Relaxed surfaces of KNa5C6O12 (P-1)

Miller indices refer to the conventional cell with roughly a = 3.4 Å, b = 16.0 Å, c = 10.4 Å, alpha = 89.0°, beta = 93.0°, gamma = 91.0°. A slab's termination, or an adsorbate's site, needn't be the most stable one. Unless it was free, the lattice is the bulk crystal's, which may come from another functional.

A (-131) slab (48 C, 8 K, 40 Na and 96 O atoms), relaxed in r2SCAN+rVV10 with the first 89 atoms held:
192
Lattice="10.8241 0 0 2.9895 18.4351 0 0 0 26.8072" pbc="T T F"
O 11.219 3.728 11.265
O 2.95 4.576 11.596
C 7.132 6.667 11.635
O 9.534 6.983 11.583
O 12.097 9.897 11.557
Na 6.672 9.657 11.704
O 3.808 10.879 11.686
O 10.44 12.994 11.746
O 13.039 16.039 11.668
K 5.639 3.602 11.839
C 8.048 12.59 11.823
O 4.745 17.027 11.82
O 8.389 0.395 11.895
Na 11.637 5.982 11.863
Na 7.622 15.662 11.878
C 5.988 0.176 12.036
C 1.14 3.015 11.984
Na 3.977 6.685 12.002
C 2.168 9.125 11.978
Na 12.594 12.128 12.044
C 8.592 6.349 12.122
C 3.638 9.692 12.059
Na 4.975 12.832 12.115
C 3.107 15.268 12.1
C 2.616 3.509 12.175
C 4.577 15.835 12.181
Na 13.593 18.274 12.156
Na 2.943 0.542 12.296
K 8.941 2.923 12.319
O 6.191 6.13 12.264
O 2 7.933 12.338
Na 9.947 9.298 12.281
C 9.522 12.37 12.335
O 7.129 11.966 12.413
O 4.531 8.921 12.49
O 2.937 14.081 12.473
Na 10.897 15.303 12.454
C 10.438 18.293 12.523
O 0.806 1.949 12.563
O 5.472 15.063 12.602
O 8.035 17.977 12.575
O 3.361 2.797 12.894
O 8.715 5.483 13.021
O 9.676 11.585 13.301
O 7.952 9.068 13.515
O 10.557 17.524 13.507
O 8.832 15.006 13.721
O 6.804 2.673 14.001
O 1.334 5.359 14.128
O 10.473 8.614 14.447
O 2.212 11.528 14.42
O 3.889 6.207 14.459
C 8.071 8.299 14.499
O 4.747 12.51 14.549
O 3.154 17.67 14.531
Na 7.611 11.288 14.568
O 11.379 14.626 14.609
O 2.695 0.223 14.684
K 6.578 5.233 14.703
Na 1.751 7.614 14.726
C 8.987 14.221 14.687
Na 8.561 17.293 14.741
O 9.328 2.026 14.758
C 2.079 4.647 14.847
C 3.107 10.756 14.841
C 6.927 1.807 14.9
Na 4.916 8.317 14.866
C 4.577 11.324 14.922
Na 2.709 13.76 14.907
Na 0.718 1.47 15.019
C 3.555 5.14 15.038
C 9.531 7.98 14.986
Na 5.914 14.463 14.978
C 4.046 16.899 14.963
C 5.516 17.467 15.044
O 7.129 7.761 15.127
Na 10.886 10.93 15.144
Na 3.882 2.174 15.159
K 9.88 4.554 15.183
O 2.939 9.564 15.202
C 10.461 14.001 15.199
O 8.068 13.597 15.276
O 3.876 15.713 15.336
Na 11.836 16.934 15.317
O 5.985 1.173 15.439
C 8.387 1.489 15.387
O 1.745 3.58 15.426
O 5.47 10.552 15.354
O 6.411 16.694 15.465
O 5.92 5.989 8.113
O 6.604 17.649 8.094
O 6.844 11.959 8.237
O 10.266 2.123 8.575
K 4.561 1.636 8.669
O 8.56 5.452 8.747
O 2.038 2.907 8.829
C 6.174 4.973 8.774
O 8.647 17.376 8.825
O 11.129 8.184 8.884
O 9.479 11.477 8.92
C 7.312 16.986 8.867
Na 5.555 8.002 8.989
O 2.868 9.156 8.956
C 7.094 10.992 8.967
C 0.227 1.33 9.126
O 5.335 4.085 9.133
Na 10.594 4.317 9.079
C 1.224 7.383 9.149
Na 6.487 13.964 9.122
O 12.061 14.315 9.094
O 3.826 15.244 9.082
O 10.789 17.213 9.08
C 7.66 4.743 9.247
Na 3.126 4.91 9.269
C 2.676 7.962 9.278
Na 11.547 10.395 9.279
Na 4.071 11.065 9.338
C 12.975 13.493 9.301
K 7.952 1.306 9.367
C 1.692 1.832 9.369
O 1.105 6.146 9.359
Na 8.988 7.623 9.431
O 6.242 10.146 9.395
C 8.585 10.782 9.447
C 3.614 14.054 9.406
Na 12.776 16.485 9.389
O 10.767 0.163 9.535
O 2.023 12.253 9.474
C 9.723 16.777 9.523
Na 4.848 17.264 9.528
Na 9.926 13.646 9.608
O 6.948 16.077 9.648
O 3.556 7.175 9.724
O 4.488 13.257 9.84
O 2.422 1.107 10.099
O 7.841 3.849 10.122
O 8.767 9.92 10.354
O 9.524 15.958 10.441
O 7.009 7.464 10.678
O 7.891 13.405 10.884
O 5.865 1.028 11.123
O 4.307 4.405 15.718
O 9.656 7.124 15.895
O 10.619 13.192 16.141
O 8.506 0.66 16.315
O 8.881 10.689 16.436
O 9.742 16.637 16.662
O 7.815 4.359 16.97
O 2.233 7.092 17.002
O 3.195 13.239 17.201
O 1.198 0.939 17.347
C 9.029 9.944 17.446
O 11.396 10.458 17.426
Na 8.58 12.948 17.401
O 4.714 8.052 17.526
Na 2.651 9.356 17.516
O 5.643 14.301 17.537
Na 6.557 0.522 17.575
Na 5.951 10.067 17.619
C 4.092 12.46 17.626
C 9.955 15.799 17.586
O 3.671 1.958 17.657
Na 1.702 3.184 17.711
C 3.004 6.344 17.667
K 7.61 6.926 17.686
C 5.54 13.061 17.733
Na 3.586 15.496 17.698
Na 6.99 16.148 17.739
O 12.268 16.543 17.664
C 2.085 0.143 17.77
C 7.963 3.368 17.754
C 3.54 0.723 17.888
Na 5.005 3.84 17.904
O 10.28 3.78 17.925
C 4.468 6.863 17.888
C 10.51 9.684 17.913
O 3.921 11.26 17.94
Na 11.977 12.595 17.895
Na 9.929 0.338 18.036
O 6.473 12.267 17.967
C 9.438 2.868 18.12
O 8.112 9.406 18.098
O 9.084 15.09 18.133
C 11.457 15.641 18.055
O 4.893 17.381 18.078
O 7.009 2.704 18.235
O 2.693 5.234 18.157
O 7.442 18.358 18.171
K 10.919 6.282 18.271
O 5.279 6.058 18.382
O 10.727 8.752 18.699
O 11.761 14.651 18.735

A (13-1) slab (48 C, 8 K, 40 Na and 96 O atoms), relaxed in r2SCAN+rVV10 with the first 90 atoms held:
192
Lattice="10.8241 0 0 -2.6442 19.2337 0 0 0 26.1952" pbc="T T F"
Na 8.82 3.241 11.313
O 5.898 1.981 11.388
C 9.236 6.374 11.427
O 2.435 9.088 11.416
Na 7.9 9.49 11.395
O 3.984 14.258 11.383
O 1.463 15.294 11.37
Na 7.02 15.802 11.447
O 0.775 5.825 11.476
O 4.981 8.124 11.475
O -0.161 12.136 11.523
C 8.297 12.676 11.48
K 4.419 18.867 11.53
C 7.442 19.208 11.462
O 3.374 2.948 11.625
C 3.865 15.482 11.628
Na 6.192 6.182 11.718
C 4.827 9.339 11.742
C 3.353 9.895 11.708
Na 5.263 12.375 11.671
Na 1.988 13.051 11.732
C 2.405 16.06 11.694
O -1.161 18.297 11.676
O 9.341 0.936 11.775
C 5.775 3.173 11.757
C 4.315 3.752 11.823
Na 2.917 6.858 11.78
O 4.806 16.285 11.826
K 3.761 0.367 11.921
O 8.341 7.098 11.928
C 0.738 0.026 11.989
Na 1.16 3.432 12.004
C -0.118 6.558 11.971
O 5.745 10.146 12.035
O 3.198 11.11 11.976
C -1.056 12.859 12.024
O 7.405 13.408 11.975
O 6.717 3.94 12.081
O 4.196 4.976 12.067
Na 0.28 9.743 12.055
Na -0.64 15.993 12.138
O 2.282 17.252 12.063
O 1.072 1.022 12.681
O 0.053 7.424 12.862
O -0.888 13.717 12.926
O 10.007 3.693 13.269
O 9.066 9.985 13.333
O 8.047 16.387 13.514
O 6.837 0.157 14.132
Na 9.759 1.416 14.057
Na 8.838 7.666 14.14
O 4.923 12.434 14.128
O 2.402 13.47 14.114
O 1.714 4.001 14.22
C 10.175 4.55 14.172
O 5.92 6.299 14.219
O 3.374 7.263 14.16
C 9.236 10.852 14.225
Na 7.959 13.978 14.191
C 8.381 17.384 14.206
O 0.778 10.311 14.267
K 5.358 17.042 14.274
O 4.313 1.124 14.369
Na 6.202 10.551 14.415
C 4.804 13.658 14.372
C 3.344 14.236 14.438
O -0.222 16.473 14.42
C 6.714 1.349 14.502
Na 7.131 4.358 14.463
Na 3.855 5.034 14.524
C 5.766 7.515 14.487
C 4.292 8.071 14.453
Na 2.927 11.227 14.477
O 7.636 18.346 14.519
C 5.254 1.928 14.567
O 5.745 14.461 14.57
Na 2.099 1.608 14.748
C 0.821 4.734 14.715
O 9.28 5.274 14.672
O 4.137 9.286 14.72
O 8.344 11.584 14.719
C -0.967 17.435 14.733
K 2.056 17.777 14.665
O 7.656 2.116 14.826
O 5.135 3.152 14.812
Na 1.219 7.919 14.8
O 6.684 8.322 14.779
C -0.118 11.035 14.768
O 3.221 15.428 14.807
Na 0.299 14.169 14.882
O 7.993 7.162 8.063
O 6.957 13.495 8.194
O 8.753 0.753 8.298
K 6.164 1.489 8.617
O 4.957 3.844 8.616
O 2.386 4.843 8.635
C 8.259 8.173 8.724
O 1.417 10.944 8.737
O 2.953 16.046 8.703
O 0.469 17.159 8.75
C 9.171 1.824 8.779
Na 7.692 5.025 8.759
O -0.204 7.581 8.821
O 3.938 9.912 8.787
Na 6.824 11.3 8.793
O -1.182 13.848 8.849
C 7.303 14.529 8.785
Na 6.036 17.731 8.79
O 8.489 2.882 8.933
C 3.317 5.621 8.928
C 2.358 11.743 8.941
C 2.876 17.284 8.862
C 1.441 17.925 8.934
K 2.785 2.3 9.008
C 4.772 5.025 8.987
C 3.803 11.135 9.017
Na 4.386 14.216 8.98
O 3.845 18.077 8.993
O 0.541 0.862 9.098
Na 5.266 8.042 9.081
Na 1.869 8.708 9.107
O 7.428 9.08 9.066
O 2.258 12.984 9.127
Na 0.935 14.893 9.086
O 6.537 15.505 9.071
O 3.21 6.844 9.208
C -1.082 8.365 9.236
O 1.375 19.158 9.191
C -0.174 1.869 9.296
Na 0.247 5.313 9.273
O 4.732 11.927 9.336
C 8.795 14.653 9.284
O 5.672 5.795 9.422
Na -0.672 11.602 9.35
Na -1.567 17.857 9.48
O 0.187 2.922 9.898
O -0.891 9.306 10.062
O -1.805 15.571 10.129
O 9.065 5.488 10.556
O 8.12 11.782 10.619
O 7.102 18.195 10.798
O -0.627 18.448 15.397
O 0.999 5.627 15.576
O 0.054 11.921 15.639
O 0.099 1.839 16.066
O -0.814 8.104 16.134
O -1.892 14.487 16.297
Na 8.041 18.786 16.715
Na 9.791 5.808 16.845
O 3.447 11.615 16.773
C 0.324 2.756 16.911
O 4.387 5.483 16.859
Na 8.872 12.097 16.922
C -1.531 15.541 16.899
C -0.624 9.044 16.959
O 5.909 10.566 16.987
O 5.099 17.486 17.005
O 2.581 1.905 17.124
Na 8.184 2.517 17.109
O 6.861 4.426 17.069
O 1.691 8.329 17.129
Na 7.25 8.702 17.088
Na 3.853 9.368 17.114
O -2.246 16.547 17.097
Na 4.733 3.193 17.215
C 5.315 6.275 17.178
C 4.347 12.384 17.208
K 6.334 15.11 17.187
O 2.63 18.566 17.203
C 6.243 0.126 17.334
O 10.301 3.561 17.346
C 6.761 5.667 17.254
C 5.802 11.789 17.267
O 0.63 14.527 17.262
C 5.034 18.719 17.261
O 8.65 0.25 17.446
C 1.816 2.881 17.411
Na 2.295 6.109 17.402
O 5.181 7.497 17.408
O 9.323 9.828 17.374
Na 1.427 12.385 17.437
C -0.052 15.585 17.416
Na 0.439 18.913 17.405
O 6.166 1.364 17.492
O 7.702 6.466 17.458
C 0.86 9.236 17.471
O 6.733 12.567 17.56
O 4.162 13.565 17.579
K 2.954 15.921 17.578
O 0.366 16.656 17.897
O 2.162 3.914 18.001
O 1.126 10.247 18.132

A (100) slab (48 C, 8 K, 40 Na and 96 O atoms), relaxed in r2SCAN+rVV10:
192
Lattice="10.4199 0 0 0.4043 16.0321 0 0 0 28.1556" pbc="T T F"
K 7.291 15.54 7.386
O 4.886 14.472 7.859
Na 1.646 2.882 8.035
O 4.836 4.335 8.018
O 9.127 0.696 8.142
O 3.84 2.33 8.09
O 10.007 3.877 8.088
Na 6.945 5.197 8.141
O 4.902 9.463 8.144
Na 1.724 8.184 8.219
O 10.05 9.136 8.207
Na 7.013 10.368 8.199
O 10.091 14.558 8.169
C 4.787 3.119 8.317
Na 1.697 13.433 8.308
O 9.074 5.872 8.487
O 9.117 11.152 8.502
C 4.804 13.393 8.488
C 10.256 15.77 8.476
C 10.002 5.034 8.569
O 3.847 7.534 8.573
C 4.829 8.311 8.631
C 10.034 10.308 8.647
O 3.791 12.659 8.584
C 6.051 2.528 9.067
O 6.112 1.286 9.22
O 7.087 13.694 9.243
C 6.101 12.917 9.252
C 0.677 0.071 9.378
C 0.872 5.472 9.364
C 6.098 7.79 9.407
O 0.979 1.284 9.544
O 6.922 3.351 9.462
O 1.761 4.605 9.549
C 0.873 10.771 9.475
O 7.04 8.601 9.594
K 3.687 0.252 9.689
Na 9.046 2.379 9.717
O 1.769 9.92 9.693
O 6.096 6.591 9.782
O 0.931 6.666 9.759
O 6.074 11.788 9.808
Na 3.876 5.639 9.875
Na 9.136 7.636 9.946
O 0.902 11.969 9.86
Na 9.182 12.966 9.932
O 1.71 15.131 9.866
Na 3.899 10.849 9.995
K 7.111 15.56 11.134
Na 1.516 2.825 11.314
Na 6.807 5.029 11.341
Na 1.6 8.155 11.448
Na 6.844 10.238 11.425
O 9.033 0.702 11.479
O 9.771 3.802 11.498
O 4.605 4.19 11.532
O 3.72 2.14 11.624
O 9.796 9.092 11.643
O 4.62 9.301 11.583
Na 1.615 13.413 11.562
O 4.673 14.427 11.55
O 8.949 5.868 11.747
O 9.752 14.527 11.699
O 8.975 11.167 11.826
C 4.622 2.98 11.86
C 9.824 4.986 11.92
O 3.706 7.279 11.86
O 3.703 12.445 11.901
C 10.053 15.732 11.915
C 4.63 8.117 12.002
C 9.845 10.286 12.032
C 4.656 13.258 12.003
C 5.895 2.471 12.641
C 0.692 5.397 12.734
C 5.922 7.645 12.771
C 0.707 10.712 12.846
C 5.94 12.765 12.769
C 0.893 16.017 12.806
O 6.812 3.303 12.859
O 1.552 4.506 12.944
O 6.841 8.487 12.933
O 6.892 13.576 12.879
O 0.814 1.189 12.979
O 5.907 1.268 12.992
O 0.761 6.592 13.118
O 1.577 9.833 13.057
Na 8.904 2.297 13.2
O 5.942 6.456 13.171
O 5.922 11.593 13.217
O 0.764 11.908 13.23
O 1.492 15.02 13.278
K 3.453 0.173 13.378
Na 3.683 5.52 13.358
Na 8.941 7.536 13.366
Na 3.722 10.716 13.443
Na 9.03 12.87 13.428
Na 1.34 2.735 14.728
Na 6.648 4.889 14.712
Na 1.429 8.068 14.79
Na 6.687 10.085 14.797
K 6.917 15.432 14.778
O 8.878 0.585 14.878
O 9.606 3.696 14.926
O 4.448 4.012 14.939
O 9.609 9.013 15.038
O 4.428 9.149 14.984
Na 1.466 13.308 14.956
O 8.793 5.771 15.098
O 3.529 7.118 15.223
O 8.818 11.098 15.212
O 4.463 14.337 15.163
O 9.556 14.415 15.176
O 3.478 2.029 15.276
C 9.664 4.892 15.31
O 3.558 12.302 15.296
C 4.43 2.84 15.386
C 4.448 7.96 15.384
C 9.678 10.207 15.422
C 9.881 15.62 15.35
C 4.475 13.134 15.514
C 0.525 5.319 16.124
C 5.714 2.347 16.153
C 5.74 7.488 16.153
C 0.546 10.618 16.236
C 0.722 15.905 16.241
O 6.667 3.16 16.254
O 1.395 4.438 16.329
O 6.664 8.326 16.295
C 5.748 12.625 16.296
O 1.421 9.737 16.409
O 0.618 1.078 16.456
O 0.574 6.513 16.513
O 6.65 13.465 16.532
O 5.697 1.177 16.606
Na 8.755 2.191 16.593
O 5.75 6.303 16.573
O 5.765 11.415 16.624
Na 3.526 5.366 16.731
Na 8.77 7.45 16.707
O 0.599 11.803 16.658
O 1.337 14.902 16.676
Na 3.563 10.576 16.815
Na 8.854 12.78 16.842
K 3.259 0.045 17.022
Na 1.188 2.638 18.223
Na 6.471 4.756 18.16
Na 1.234 7.969 18.21
O 8.66 0.474 18.29
O 9.468 3.636 18.295
O 4.296 3.817 18.347
Na 6.494 9.966 18.281
O 9.439 8.938 18.397
O 4.274 9.014 18.373
Na 1.324 13.226 18.439
O 8.601 5.685 18.462
K 6.683 15.353 18.466
O 3.33 7.004 18.561
O 8.609 11 18.607
O 9.391 14.321 18.612
C 9.497 4.834 18.68
C 4.272 7.815 18.749
O 3.448 12.254 18.694
C 9.498 10.132 18.791
C 9.693 15.533 18.777
O 3.283 1.911 18.912
C 4.269 2.688 18.903
O 4.258 14.319 18.936
C 4.319 13.077 19.089
C 0.337 5.296 19.509
C 5.542 7.293 19.525
O 6.579 2.946 19.572
O 6.523 8.071 19.583
C 0.368 10.571 19.587
C 5.566 2.212 19.668
O 1.253 4.452 19.654
O 1.296 9.733 19.669
C 0.518 15.867 19.679
Na 8.673 2.172 19.848
C 5.583 12.486 19.838
O 0.32 6.469 19.949
Na 8.646 7.421 19.937
O 0.279 1.047 19.987
Na 3.357 5.236 19.956
O 5.468 6.142 20.011
Na 3.425 10.408 20.014
O 1.243 14.909 20.014
O 5.534 11.27 20.137
O 0.363 11.727 20.067
Na 8.725 12.722 20.12
O 6.53 13.275 20.066
O 5.484 1.133 20.297
K 3.079 0.064 20.77

A (001) slab (24 C, 4 K, 20 Na and 48 O atoms), relaxed in r2SCAN+rVV10 with the first 48 atoms held:
96
Lattice="3.4265 0 0 0.6843 16.0226 0 0 0 34.4354" pbc="T T F"
O 2.938 3.397 12.869
Na 1.14 5.061 12.99
O 3.119 8.539 12.972
O 3.385 13.537 13.013
K 1.676 15.524 12.973
Na 1.303 10.193 13.053
O 2.675 1.361 13.748
C 3.048 2.557 13.798
O 2.7 6.524 13.838
C 3.175 7.683 13.891
O 2.886 11.58 13.964
C 3.374 12.735 13.976
C 0.276 3.044 15.141
O 0.765 4.199 15.153
C 0.476 8.096 15.226
O 0.951 9.256 15.279
C 0.603 13.222 15.319
O 0.975 14.418 15.369
K 1.974 0.255 16.145
O 0.265 2.243 16.104
Na 2.348 5.587 16.064
O 0.532 7.24 16.145
Na 2.511 10.718 16.127
O 0.712 12.382 16.249
O 2.628 4.508 18.187
Na 0.826 2.805 18.26
Na 0.959 8.091 18.284
O 2.78 9.789 18.264
Na 1.046 13.341 18.363
O 2.785 15.003 18.448
O 2.451 1.159 18.827
O 2.567 6.589 19.004
C 2.866 5.372 19.067
C 3.009 10.648 19.15
O 2.697 11.864 19.092
C 3.251 15.962 19.113
O 0.493 3.672 20.432
C 3.607 4.888 20.374
C 4.05 15.597 20.411
O 0.623 8.947 20.52
C 3.75 10.164 20.457
O 0.739 14.377 20.697
O 0.405 0.533 21.076
Na 2.144 2.195 21.161
Na 2.231 7.445 21.24
O 0.41 5.747 21.26
O 0.562 11.028 21.337
Na 2.364 12.731 21.264
O 2.99 4.622 7.89
O 3.333 15.25 7.934
Na 1.226 2.961 7.984
O 3.135 9.949 7.978
Na 1.376 8.294 8.073
Na 1.595 13.622 8.078
O 2.903 1.412 8.398
C 3.059 0.185 8.625
O 3.042 6.768 8.553
O 3.274 12.098 8.615
C 3.294 5.537 8.681
C 3.48 10.859 8.757
C 0.632 5.116 10.001
C 1.097 15.843 9.951
O 0.928 3.901 10.119
C 0.809 10.422 10.08
O 1.04 9.195 10.222
O 1.24 14.62 10.234
O 0.836 0.775 10.648
Na 2.585 2.417 10.78
O 0.889 6.012 10.844
Na 2.896 12.982 10.841
Na 2.683 7.668 10.862
O 1.12 11.319 10.904
O 2.485 3.077 23.336
Na 0.678 4.748 23.385
O 2.626 8.325 23.355
Na 0.832 9.956 23.431
O 2.853 13.36 23.429
K 1.124 15.309 23.407
O 2.293 6.257 24.121
C 2.728 7.431 24.231
O 2.099 1.087 24.271
C 2.543 2.259 24.292
O 2.456 11.343 24.279
C 2.898 12.516 24.353
C 3.222 2.731 25.632
O 0.284 3.896 25.632
C 3.466 7.803 25.58
O 0.457 8.988 25.678
C 3.57 12.948 25.717
O 3.88 14.164 25.83
Na 1.915 5.352 26.266
O 3.586 6.901 26.434
Na 2.081 10.452 26.363
O 3.222 1.93 26.586
O 3.754 12.05 26.566
K 2.181 15.986 26.687
